Relaxed structures: P4/nmm BiOI(001) on Pbca ZnSb(100)

4 cells of BiOI(001) on 1 of ZnSb(100), with [010] along [010]; the film is strained by +1.4% and −3.7% in the plane and +2.9% along its normal. The learned potential PET-MAD placed the film on the substrate, for up to three pairs of terminations. DFT then relaxed up to 6 Å on each side of the interface, with the rest of the substrate held and the rest of the film rigid, and the same atoms of each slab alone.

The interface (16 Bi, 16 I, 16 O, 32 Sb and 32 Zn atoms), relaxed in r2SCAN+rVV10:
112
Lattice="7.6915 0 0 0 8.0971 0 0 0 56" pbc="T T F"
Sb 7.013 0.849 6.734
Sb 4.516 4.879 6.726
Zn 2.954 6.443 8.046
Zn 0.891 2.4 8.052
Zn 5.024 1.188 8.393
Zn 6.511 5.238 8.382
Sb 3.299 3.208 8.688
Sb 0.543 7.261 8.683
Sb 7.036 3.211 10.12
Sb 4.499 7.255 10.121
Zn 0.803 1.007 10.782
Zn 3.041 5.053 10.784
Zn 4.645 3.007 11.238
Zn 6.894 7.056 11.234
Sb 3.206 0.886 11.893
Sb 0.639 4.934 11.893
Sb 7.052 0.886 13.228
Sb 4.485 4.934 13.228
Zn 0.808 3.025 13.868
Zn 3.038 7.073 13.868
Zn 4.654 1.024 14.35
Zn 6.884 5.072 14.35
Sb 3.206 3.163 14.991
Sb 0.639 7.211 14.991
Sb 7.052 3.163 16.325
Sb 4.485 7.211 16.325
Zn 0.808 1.024 16.965
Zn 3.038 5.072 16.965
Zn 4.654 3.025 17.447
Zn 6.884 7.073 17.447
Sb 3.206 0.886 18.087
Sb 0.639 4.934 18.087
Sb 7.052 0.886 19.422
Sb 4.485 4.934 19.422
Zn 0.808 3.025 20.062
Zn 3.038 7.073 20.062
Zn 4.654 1.024 20.544
Zn 6.884 5.072 20.544
Sb 3.206 3.163 21.184
Sb 0.639 7.211 21.184
Sb 7.052 3.163 22.519
Sb 4.485 7.211 22.519
Zn 0.808 1.024 23.16
Zn 3.038 5.072 23.16
Zn 4.654 3.025 23.641
Zn 6.884 7.073 23.641
Sb 3.206 0.886 24.282
Sb 0.639 4.934 24.282
Sb 7.018 0.893 25.581
Sb 4.519 4.942 25.58
Zn 0.773 2.994 26.248
Zn 3.071 7.043 26.248
Zn 4.633 0.98 26.754
Zn 6.904 5.029 26.754
Sb 3.185 3.211 27.316
Sb 0.66 7.259 27.317
Sb 7.154 3.188 28.812
Sb 4.383 7.236 28.812
Zn 1.184 1.145 29.115
Zn 2.661 5.193 29.116
Zn 4.723 2.49 29.425
Zn 6.815 6.539 29.427
Sb 3.223 0.872 30.736
Sb 0.623 4.92 30.736
I 5.781 2.7 33.569
I 5.765 6.749 33.57
I 1.929 2.692 33.653
I 1.926 6.74 33.653
Bi 3.852 0.668 35.468
Bi 7.689 0.667 35.49
Bi 0.004 4.717 35.468
Bi 3.857 4.716 35.49
O 1.927 0.666 36.745
O 5.775 0.668 36.748
O 0.002 2.688 36.678
O 3.855 2.694 36.679
O 1.928 4.714 36.745
O 5.772 4.716 36.748
O 0.001 6.742 36.679
O 3.853 6.737 36.678
Bi 1.928 2.691 37.948
Bi 5.773 2.691 37.948
Bi 1.928 6.74 37.948
Bi 5.773 6.74 37.948
I 0.005 0.667 39.824
I 3.85 0.667 39.824
I 0.005 4.715 39.824
I 3.85 4.715 39.824
I 1.927 2.69 43.096
I 5.772 2.69 43.096
I 1.927 6.738 43.096
I 5.772 6.738 43.096
Bi 0.005 0.667 44.969
Bi 3.851 0.667 44.969
Bi 0.005 4.716 44.969
Bi 3.851 4.716 44.969
O 1.927 0.666 46.24
O 5.773 0.666 46.24
O 0.005 2.689 46.175
O 3.85 2.689 46.175
O 1.927 4.714 46.24
O 5.773 4.714 46.24
O 0.005 6.737 46.175
O 3.85 6.737 46.175
Bi 1.925 2.689 47.445
Bi 5.77 2.689 47.445
Bi 1.925 6.738 47.445
Bi 5.77 6.738 47.445
I 0.005 0.666 49.325
I 3.851 0.666 49.325
I 0.005 4.715 49.325
I 3.851 4.715 49.325

The strained slab of P4/nmm BiOI(001) alone (16 Bi, 16 I and 16 O atoms), relaxed in r2SCAN+rVV10:
48
Lattice="7.6915 0 0 0 8.0971 0 0 0 28.8" pbc="T T F"
I 1.931 2.676 6.537
I 5.776 2.676 6.536
I 1.933 6.724 6.535
I 5.776 6.724 6.533
Bi 0.004 0.649 8.413
Bi 3.85 0.65 8.415
Bi 0.004 4.699 8.414
Bi 3.849 4.699 8.414
O 0.007 2.676 9.62
O 3.852 2.675 9.619
O 0.006 6.723 9.62
O 3.853 6.723 9.62
O 5.776 0.649 9.684
O 1.929 0.65 9.683
O 1.928 4.697 9.685
O 5.775 4.697 9.684
Bi 1.93 2.676 10.89
Bi 5.775 2.676 10.89
Bi 1.93 6.725 10.89
Bi 5.775 6.725 10.89
I 0.007 0.651 12.766
I 3.852 0.651 12.766
I 0.007 4.7 12.766
I 3.852 4.7 12.766
I 1.929 2.674 16.038
I 5.775 2.674 16.038
I 1.929 6.723 16.038
I 5.775 6.723 16.038
Bi 0.007 0.652 17.911
Bi 3.853 0.652 17.911
Bi 0.007 4.7 17.911
Bi 3.853 4.7 17.911
O 0.007 2.673 19.117
O 3.852 2.673 19.117
O 0.007 6.722 19.117
O 3.852 6.722 19.117
O 1.929 0.65 19.182
O 5.775 0.65 19.182
O 1.929 4.699 19.182
O 5.775 4.699 19.182
Bi 1.927 2.674 20.387
Bi 5.772 2.674 20.387
Bi 1.927 6.722 20.387
Bi 5.772 6.722 20.387
I 0.007 0.651 22.267
I 3.853 0.651 22.267
I 0.007 4.699 22.267
I 3.853 4.699 22.267
